Zr4Ru (R-3m)

Zr4Ru was built from Ti4Ru (R-3m; itself a constructed crystal) by replacing Ti by Zr.

VASP relaxed the cell in r2SCAN, with PBE PAW potentials (Zr_sv, Ru_pv), a 450 eV cutoff, Gaussian smearing of 0.1 eV. A copy was also relaxed with PBEsol (VASP) and the machine-learned potential SevenNet-0.

Computing times, on virtual CPUs of a shared Intel Xeon server
Method | k-points | One run
r2SCAN (VASP) | 11×11×11 | not given
PBEsol (VASP) | 11×11×11 | not given
SCAN (VASP) | 11×11×11 | not given
HSE06 (VASP) | 6×6×6 | not given
SevenNet-0 | n/a | under 1 s on 1 CPU
PBEsol+DMFT (w2dynamics) | 10×10×10 | 6 min on 8 CPUs
One run is the wall time to compute the 5-atom cell from scratch, at fixed geometry with those k-points, plus any analysis of its bands, orbitals and charges, which differs between methods. DMFT's k-points and times are for primitive cells, which can have fewer atoms, and one run covers its bands and all the iterations of its loop.

Optical values are for the mean permittivity over polarisations, from direct transitions, broadened by 0.1 eV or more, and lack excitons, local fields and phonons. They have a k-mesh of their own (20×20×20), which can leave them a few per cent off. Free electrons have Gaussian fillings of 0.2 eV here, and an assumed damping of 0.1 eV. In tests on known metals, the reflectance of orange or red light was typically 5 points off, but up to 30 in coloured ones such as copper and gold. In tests on known crystals, the index and extinction at 193 nm were typically 0.1 off, and at times 0.6.

The crystal is trigonal (R-3m). Its primitive cell in fractional coordinates:
a, b, c = 5.755, 5.755, 5.755 Å; α, β, γ = 49.94°, 49.94°, 49.94°
Zr 0.1787 0.1787 0.1787
Zr 0.8213 0.8213 0.8213
Zr 0.3936 0.3936 0.3936
Zr 0.6064 0.6064 0.6064
Ru 0 0 0

Property | r2SCAN | PBEsol | SevenNet-0
Formation energy (eV/atom) | −0.270 | −0.242 | −0.157
Volume per atom (Å³) | 20.55 | 19.77 | 21.15
Reflectance at 589 nm (%) | 55.2 | 58.4 | n/a
Refractive index at 589 nm | 3.79 | 3.59 | n/a
Extinction coefficient at 193 nm | 2.40 | 2.44 | n/a
Highest TO phonon at Γ (cm⁻¹) | n/a | 195 | 205

It has no band gap in r2SCAN. Dynamical mean-field theory (PBEsol+DMFT in w2dynamics; U = 4.7 eV and J = 0.62 eV on Ru d) describes the paramagnet at 600 K. Such results depend on U and J. The paramagnet is a Fermi liquid. It has a mass enhancement of 1.0 and no large unscreened d moment.

At 0 K, PBEsol finds no imaginary vibration at the zone centre, though SevenNet-0 finds almost no stiffness against one strain.